Relaxed surfaces of La3AlO6 (R-3)

Miller indices refer to the conventional cell with roughly a = 9.8 Å, c = 11.3 Å. A slab's termination, or an adsorbate's site, needn't be the most stable one. Unless it was free, the lattice is the bulk crystal's, which may come from another functional.

A (21-31) slab (8 Al, 24 La and 48 O atoms), relaxed in r2SCAN with the first 30 atoms held:
80
Lattice="6.7552 0 0 -1.23 14.6824 0 0 0 27.9902" pbc="T T F"
O 4.065 5.062 11.824
O 4.065 9.958 12.266
O 1.59 11.613 12.365
La -0.903 11.493 12.508
O 4.695 13.611 12.523
La 1.071 1.761 12.652
La 2.315 13.845 12.689
Al 2.148 9.737 12.844
La 4.454 3.031 13.037
La 1.98 5.63 13
O -0.4 5.864 13.166
La 5.198 7.982 13.181
O 2.705 7.862 13.324
O 0.231 9.517 13.423
O 0.23 14.413 13.865
O 5.884 1.275 14
O 2.213 3.346 13.99
Al 5.115 14.082 14.39
O 2.492 10.136 14.789
O 5.577 12.207 14.779
O 3.245 13.751 14.914
O 4.475 3.965 15.356
O 2 5.62 15.455
La 6.262 5.5 15.598
O 5.105 7.618 15.613
La 0.251 10.45 15.742
La 2.725 7.852 15.779
Al 2.558 3.744 15.935
La 3.634 11.721 16.127
La 1.16 14.32 16.09
O 5.461 12.872 7.975
O -0.674 9.707 8.72
Al 5.322 11.316 8.7
O 2.742 7.225 8.901
O 3.608 10.99 9.042
La -0.023 2.913 9.409
O 2.431 2.854 9.403
O 4.874 1.51 9.507
O 5.572 4.919 9.509
La 0.608 7.791 9.536
La 3.272 5.019 9.57
La 4.824 14.077 9.783
La 1.588 11.683 9.883
La 3.95 8.87 9.972
Al 3.096 1.222 10.068
O 2.266 13.963 10.213
O -0.72 11.913 10.283
O 1.102 0.876 10.357
O 1.086 5.709 10.799
O 1.757 9.321 10.907
O 5.529 7.273 10.956
Al 5.992 5.394 11.293
O 6.427 3.506 11.696
O 3.294 1.439 11.889
La 5.628 1.99 16.274
O -1.182 14.547 16.375
O 3.091 1.874 16.537
O 0.7 3.534 16.583
O 0.632 8.452 17.039
O 1.37 12.047 16.987
O 5.031 9.964 17.124
Al 5.497 8.112 17.471
O 3.014 4.241 17.911
O 5.905 6.204 17.866
O 3.591 7.812 18.029
O 3.877 12.642 18.354
O 5.5 1.569 18.632
O 1.195 14.118 18.673
La 0.845 4.382 18.849
Al 1.371 12.239 18.786
La 5.441 14.186 18.756
La 3.2 1.737 18.925
La 4.015 5.913 19.157
La 1.34 8.489 19.25
O 5.834 8.556 19.322
La 4.651 10.618 19.36
O 2.205 10.757 19.441
O -0.297 12.038 19.443
O 1.89 6.289 19.846
O 1.614 2.726 20.053

A (21-31) slab (8 Al, 24 La and 48 O atoms), relaxed in r2SCAN with the first 33 atoms held:
80
Lattice="6.7552 0 0 -1.23 14.6824 0 0 0 27.6109" pbc="T T F"
O 4.065 13.255 11.877
O 2.82 0.227 11.976
La 0.327 0.107 12.118
O 5.925 2.225 12.134
La 3.545 2.459 12.3
La 1.071 5.058 12.262
Al 2.148 13.034 12.455
La 4.454 6.328 12.648
La 1.98 8.927 12.611
O -0.4 9.161 12.776
La 5.198 11.278 12.792
O 2.705 11.158 12.934
O 0.231 12.813 13.033
O 1.46 3.028 13.475
O 5.884 4.572 13.611
O 2.213 6.643 13.601
Al 6.345 2.696 14
O 0.051 0.821 14.39
O 2.492 13.432 14.4
O 4.475 2.365 14.525
O 4.475 7.262 14.967
O 2 8.917 15.066
La -0.493 8.797 15.208
O 5.105 10.915 15.224
La 2.725 11.148 15.39
La 0.251 13.747 15.353
Al 2.558 7.041 15.545
La 4.864 0.335 15.738
La 2.39 2.934 15.701
O 0.01 3.167 15.867
La 5.608 5.285 15.882
O 3.115 5.165 16.024
O 0.641 6.82 16.123
Al 5.3 14.316 8.308
O 2.735 10.432 8.447
O -0.792 12.762 8.353
O 3.612 14.322 8.484
O 2.456 6.062 8.856
O 4.917 4.736 9.041
La 0.028 6.264 8.981
O 5.616 8.247 8.977
O 0.624 0.877 9.111
La 3.323 8.229 9.132
La 0.556 10.85 9.087
La 2.897 0.238 9.576
Al 3.093 4.492 9.615
La 3.856 11.99 9.65
O 3.519 2.537 9.749
La 5.988 2.831 9.73
O 1.087 4.132 9.89
O 1.075 8.933 10.328
O 1.721 12.617 10.401
O 5.495 10.511 10.503
Al 5.973 8.655 10.932
O -0.34 6.78 11.189
O 4.083 8.305 11.298
O 3.309 4.711 11.393
O 2.603 0.617 16.527
O 0.667 11.734 16.532
O 5.06 13.268 16.618
Al 5.454 11.386 17.092
O 2.86 7.471 17.374
O 5.859 9.514 17.365
O 3.558 11.17 17.552
O 5.288 1.195 17.828
O 5.301 4.434 17.956
O 2.488 2.671 18.128
Al 2.604 0.834 18.359
La 0.092 2.906 18.457
La 3.35 5.367 18.56
La 0.46 7.49 18.592
La 3.896 9.016 18.717
La 1.365 11.675 18.822
O -0.875 11.909 18.826
O 2.245 14.04 18.94
La 4.685 13.963 18.935
O 0.993 0.667 19.112
O 1.186 5.352 19.138
O 5.013 7.146 19.302
O 1.688 9.45 19.414

A (21-31) slab (8 Al, 24 La and 48 O atoms), relaxed in r2SCAN with the first 33 atoms held:
80
Lattice="6.7552 0 0 -1.23 14.6824 0 0 0 27.6109" pbc="T T F"
O 4.065 13.255 11.877
O 2.82 0.227 11.976
La 0.327 0.107 12.118
O 5.925 2.225 12.134
La 3.545 2.459 12.3
La 1.071 5.058 12.262
Al 2.148 13.034 12.455
La 4.454 6.328 12.648
La 1.98 8.927 12.611
O -0.4 9.161 12.776
La 5.198 11.278 12.792
O 2.705 11.158 12.934
O 0.231 12.813 13.033
O 1.46 3.028 13.475
O 5.884 4.572 13.611
O 2.213 6.643 13.601
Al 6.345 2.696 14
O 0.051 0.821 14.39
O 2.492 13.432 14.4
O 4.475 2.365 14.525
O 4.475 7.262 14.967
O 2 8.917 15.066
La -0.493 8.797 15.208
O 5.105 10.915 15.224
La 2.725 11.148 15.39
La 0.251 13.747 15.353
Al 2.558 7.041 15.545
La 4.864 0.335 15.738
La 2.39 2.934 15.701
O 0.01 3.167 15.867
La 5.608 5.285 15.882
O 3.115 5.165 16.024
O 0.641 6.82 16.123
Al 5.314 14.331 8.309
O -0.777 12.769 8.368
O 2.741 10.435 8.453
O 3.621 14.314 8.494
O 2.452 6.065 8.865
O 4.913 4.743 9.049
La 0.024 6.261 8.982
O 5.612 8.243 8.991
La 3.319 8.232 9.136
La 0.566 10.866 9.098
O 0.599 0.829 9.26
La 2.903 0.231 9.579
Al 3.093 4.494 9.62
La 3.871 12.001 9.642
La 5.986 2.827 9.733
O 3.52 2.539 9.756
O 1.086 4.132 9.896
O 1.077 8.933 10.333
O 1.731 12.614 10.415
O 5.499 10.513 10.509
Al 5.973 8.655 10.929
O -0.339 6.779 11.197
O 4.081 8.306 11.307
O 3.307 4.712 11.4
O 2.604 0.618 16.531
O 0.665 11.734 16.54
O 5.059 13.268 16.626
Al 5.457 11.386 17.092
O 2.856 7.471 17.379
O 5.863 9.512 17.373
O 3.56 11.168 17.558
O 5.278 1.193 17.839
O 5.295 4.427 17.966
O 2.487 2.672 18.136
Al 2.609 0.834 18.359
La 0.087 2.891 18.448
La 3.347 5.362 18.557
La 0.468 7.508 18.58
La 3.9 9.016 18.718
La 1.366 11.677 18.823
O -0.875 11.905 18.832
O 2.242 14.038 18.947
La 4.682 13.954 18.936
O 0.992 0.663 19.106
O 1.19 5.358 19.136
O 5.017 7.142 19.293
O 1.693 9.448 19.416

A (11-23) slab (8 Al, 24 La and 48 O atoms), relaxed in r2SCAN with the first 32 atoms held:
80
Lattice="6.7552 0 0 0.41 15.462 0 0 0 27.1835" pbc="T T F"
O 3.312 6.088 11.426
La 1.071 5.148 11.777
O 5.925 14.558 11.877
O 3.115 1.394 12.031
La 5.608 1.54 12.146
O 4.475 12.174 12.109
La 3.545 14.402 12.116
Al 6.345 12.712 12.42
La 6.672 8.421 12.694
La 2.39 11.021 12.723
O 1.46 13.249 12.73
O 2.41 8.568 12.808
O 6.766 10.865 12.963
La 4.454 4.813 13.062
O 2.213 3.873 13.414
O 6.397 6.179 13.495
O 0.641 1.359 13.689
Al 2.558 1.945 13.887
O 4.475 2.532 14.085
O 5.884 13.173 14.279
O 2.902 0.018 14.36
La 1.071 14.54 14.712
O 5.515 8.488 14.811
O 4.065 6.104 15.043
O 3.115 10.785 14.965
La 3.135 8.331 15.051
La 5.608 10.932 15.08
Al 5.935 6.641 15.354
La 6.262 2.35 15.628
O 2 2.497 15.743
La 1.98 4.951 15.657
O 1.05 7.178 15.665
O 1.391 13.619 8.068
O 6.397 9.822 8.661
O 4.247 15.209 8.782
La 1.407 11.283 8.913
Al 2.922 14.052 8.88
La 3.367 5.221 9.12
O 5.743 5.218 9.075
O 3.601 7.499 9.179
La 5.994 7.591 9.21
O 3.55 12.442 9.18
O 4.274 3.107 9.523
La 6.546 14.655 9.457
Al 6.094 3.5 9.727
O 1.306 3.92 9.73
La 2.408 1.699 9.816
O 6.589 1.674 9.869
La 4.855 10.832 10.156
O 2.126 14.876 10.278
O 2.583 9.911 10.499
O 6.773 12.295 10.502
O 1.029 7.389 10.76
Al 2.977 8.032 10.925
O 4.907 8.547 11.202
O 5.952 3.787 11.57
La 4.449 14.179 15.917
O 6.325 4.819 16.056
O 5.924 0.128 16.271
O 2.23 13.371 16.436
O 0.636 10.867 16.618
Al 2.549 11.365 16.825
O 4.486 11.992 17.026
O 2.908 9.516 17.243
O 5.383 7.082 17.425
O 3.069 4.404 17.707
La 0.66 8.526 17.74
La 2.782 2.041 17.832
O 5.28 2.331 17.914
La 5.168 4.841 18.017
Al 5.824 0.394 18.086
O 4.307 15.432 18.095
O 0.853 0.896 18.347
La 6.334 11.855 18.533
O 2.011 11.878 18.634
La 2.236 14.117 18.705
O 6.644 14.205 18.824
La 3.973 8.501 18.907
O 2.028 7.543 19.169
O 5.914 9.713 19.191

A (21-34) slab (10 Al, 30 La and 60 O atoms), relaxed in r2SCAN:
100
Lattice="6.7552 0 0 0.82 21.7319 0 0 0 24.8512" pbc="T T F"
La 6.692 7.025 8.044
La 4.394 3.129 8.071
O 2.122 7.515 8.15
O 4.361 11.066 8.13
O 5.736 13.32 8.059
La 3.403 13.325 8.161
O 1.681 21.637 8.168
O 5.915 4.959 8.271
O 6.556 17.858 8.259
O 2.276 2.45 8.364
La 2.358 9.884 8.435
O 6.657 9.592 8.471
Al 6.116 11.556 8.528
La 1.661 19.316 8.52
O 4.32 0.949 8.647
O 1.262 11.955 8.55
O 3.642 15.541 8.607
La 6.082 15.63 8.631
Al 2.521 0.459 8.802
O 3.778 20.372 8.881
La 6.224 0.564 9.904
O 3.834 4.524 9.926
O 5.344 6.993 9.927
La 5.04 18.787 9.86
O 1.166 15.229 10.081
O 2.727 17.84 10.051
Al 5.722 5.013 10.21
La 2.991 6.757 10.183
Al 3.004 16.031 10.299
O 6.103 3.113 10.358
O 0.838 5.597 10.418
O 5.981 11.59 10.375
O 3.375 13.392 10.446
O 1.91 0.882 10.488
La 1.779 3.291 10.454
O 3.033 9.284 10.539
O 7.035 20.007 10.457
La 5.542 9.289 10.636
O 4.999 16.298 10.704
La 1.149 12.894 10.873
O 4.555 19.839 11.984
O 5.112 0.48 12.1
O 5.406 5.193 12.105
O 0.611 8.907 12.124
La 4.53 12.367 12.104
La 6.764 16.042 12.216
O 2.498 16.122 12.159
La 2.378 18.672 12.313
Al 2.558 9.45 12.426
O 2.241 11.425 12.372
Al 6.345 20.316 12.426
La 2.738 0.228 12.538
O 2.875 7.474 12.479
La 5.106 2.857 12.636
O 2.618 2.777 12.693
La 0.585 6.533 12.747
O 4.504 9.993 12.727
O 6.464 13.706 12.747
O 6.759 18.42 12.751
O 1.38 20.793 12.868
La 3.966 6.005 13.978
O 0.117 2.601 14.147
La 6.329 9.61 14.215
O 2.082 9.615 14.312
O 1.741 5.508 14.405
O 4.278 13.303 14.434
La 3.336 15.608 14.397
O 3.205 18.017 14.363
O 5.655 20.624 14.394
O 5.89 7.309 14.476
O 5.767 15.787 14.493
Al 2.111 2.869 14.552
Al 6.148 13.886 14.641
La 2.124 12.142 14.668
O 2.388 1.06 14.8
O 3.949 3.67 14.77
O 6.526 11.907 14.924
O 1.281 14.376 14.925
La 5.646 18.336 14.947
La 0.076 0.113 14.991
Al 2.594 18.44 16.049
O 2.157 20.259 15.97
La 5.788 3.27 16.22
O 1.473 3.358 16.245
O 0.796 17.95 16.205
O 3.853 6.944 16.301
Al 5.754 7.344 16.323
La 4.275 21.315 16.331
La 2.757 9.015 16.417
O 5.214 9.308 16.38
O 2.839 16.45 16.487
O 5.314 1.041 16.592
O 5.955 13.941 16.58
La 1.713 5.574 16.69
O 0.755 7.833 16.721
O 2.994 11.385 16.701
O 4.254 18.994 16.683
O 6.135 5.579 16.792
La 5.178 11.874 16.807
La 0.721 15.77 16.78

A (21-31) slab (16 Al, 48 La and 96 O atoms), relaxed in r2SCAN with the first 66 atoms held:
160
Lattice="13.5104 0 0 -1.23 14.6824 0 0 0 28.0003" pbc="T T F"
O 4.065 13.255 11.877
O 10.82 13.255 11.877
O 2.82 0.227 11.976
O 9.576 0.227 11.976
La 0.327 0.107 12.118
La 7.082 0.107 12.118
O 5.925 2.225 12.134
O 12.68 2.225 12.134
La 3.545 2.459 12.3
La 10.301 2.459 12.3
La 1.071 5.058 12.262
La 7.826 5.058 12.262
Al 2.148 13.034 12.455
Al 8.903 13.034 12.455
La 4.454 6.328 12.648
La 11.21 6.328 12.648
La 1.98 8.927 12.611
La 8.735 8.927 12.611
O -0.4 9.161 12.776
O 6.356 9.161 12.776
La 5.198 11.278 12.792
La 11.953 11.278 12.792
O 2.705 11.158 12.934
O 9.46 11.158 12.934
O 0.231 12.813 13.033
O 6.986 12.813 13.033
O 1.46 3.028 13.475
O 8.215 3.028 13.475
O 5.884 4.572 13.611
O 12.639 4.572 13.611
O 2.213 6.643 13.601
O 8.969 6.643 13.601
Al 6.345 2.696 14
Al 13.1 2.696 14
O 0.051 0.821 14.39
O 6.807 0.821 14.39
O 2.492 13.432 14.4
O 9.247 13.432 14.4
O 4.475 2.365 14.525
O 11.23 2.365 14.525
O 4.475 7.262 14.967
O 11.23 7.262 14.967
O 2 8.917 15.066
O 8.756 8.917 15.066
La -0.493 8.797 15.208
La 6.262 8.797 15.208
O 5.105 10.915 15.224
O 11.86 10.915 15.224
La 2.725 11.148 15.39
La 9.481 11.148 15.39
La 0.251 13.747 15.353
La 7.006 13.747 15.353
Al 2.558 7.041 15.545
Al 9.313 7.041 15.545
La 4.864 0.335 15.738
La 11.62 0.335 15.738
La 2.39 2.934 15.701
La 9.145 2.934 15.701
O 0.01 3.167 15.867
O 6.766 3.167 15.867
La 5.608 5.285 15.882
La 12.363 5.285 15.882
O 3.115 5.165 16.024
O 9.87 5.165 16.024
O 0.641 6.82 16.123
O 7.396 6.82 16.123
Al 11.963 14.375 8.259
O 10.294 14.18 8.432
O 9.538 10.355 8.47
O -0.66 12.955 8.529
O 0.49 1.13 8.622
O 2.963 10.71 8.576
O 4.682 0.027 8.733
O 6.45 12.857 8.683
O 9.13 6.046 8.873
O 5.029 4.708 8.997
O 11.567 4.819 8.995
O 2.519 6.059 9.013
La 0.033 6.215 9.042
La 6.767 6.211 9.016
O 12.344 8.197 9.11
O 5.612 8.269 9.068
La 7.298 10.805 9.086
La 10.066 8.171 9.164
La 3.34 8.45 9.168
La 0.812 11.127 9.3
La 8.074 14.554 9.45
La 2.76 0.355 9.475
La 4.213 12.611 9.456
La 6.008 2.561 9.623
La 12.543 2.828 9.6
Al 9.767 4.468 9.631
Al 3.36 4.578 9.636
La 10.644 11.957 9.609
O 10.206 2.619 9.776
O 3.445 2.691 9.804
O 7.365 0.838 9.944
O 7.787 4.141 9.97
O 0.68 4.248 10.096
O 7.858 8.848 10.418
O 1.142 9.005 10.358
O 1.788 12.729 10.537
O 5.535 10.544 10.576
O 12.322 10.555 10.562
O 8.581 12.488 10.563
Al 5.976 8.668 10.938
Al 12.745 8.688 10.9
O -0.31 6.841 11.297
O 6.372 6.76 11.277
O 3.331 4.74 11.44
O 10.045 4.753 11.434
O 4.065 8.32 11.38
O 10.815 8.333 11.39
O 9.4 0.64 16.567
O 2.605 0.652 16.56
O 7.401 11.742 16.611
O 0.64 11.755 16.62
O 5.016 13.234 16.703
O 11.844 13.316 16.723
Al 5.471 11.387 17.101
Al 12.239 11.407 17.063
O 9.634 7.587 17.438
O 5.893 9.52 17.439
O 12.68 9.531 17.424
O 2.917 7.346 17.463
O 3.563 11.07 17.642
O 10.358 11.228 17.583
O 5.256 1.145 17.905
O 11.659 1.252 18.03
O 12.08 4.555 18.056
O 2.49 2.702 18.196
O 9.24 2.774 18.224
Al 2.576 0.815 18.365
Al 9.678 0.925 18.369
La 6.903 2.564 18.4
La -0.073 2.832 18.378
La 7.572 8.118 18.391
La 3.175 5.038 18.525
La 0.492 7.464 18.545
La 10.142 5.521 18.55
La 3.893 8.948 18.7
La 1.365 11.625 18.833
La 8.15 11.904 18.837
La 10.918 9.271 18.915
O -0.906 11.806 18.932
O 5.872 11.878 18.89
O 7.879 0.574 19.006
O 0.907 0.684 19.003
La 4.672 13.86 18.959
La 11.449 13.864 18.984
O 2.186 14.016 18.988
O 9.085 14.029 19.128
O 1.253 5.366 19.267
O 11.766 7.218 19.317
O 5.445 4.263 19.378
O 1.743 9.365 19.424
O 5.365 7.12 19.471
O 8.678 9.72 19.53
O 7.922 5.895 19.568
Al 6.252 5.7 19.741
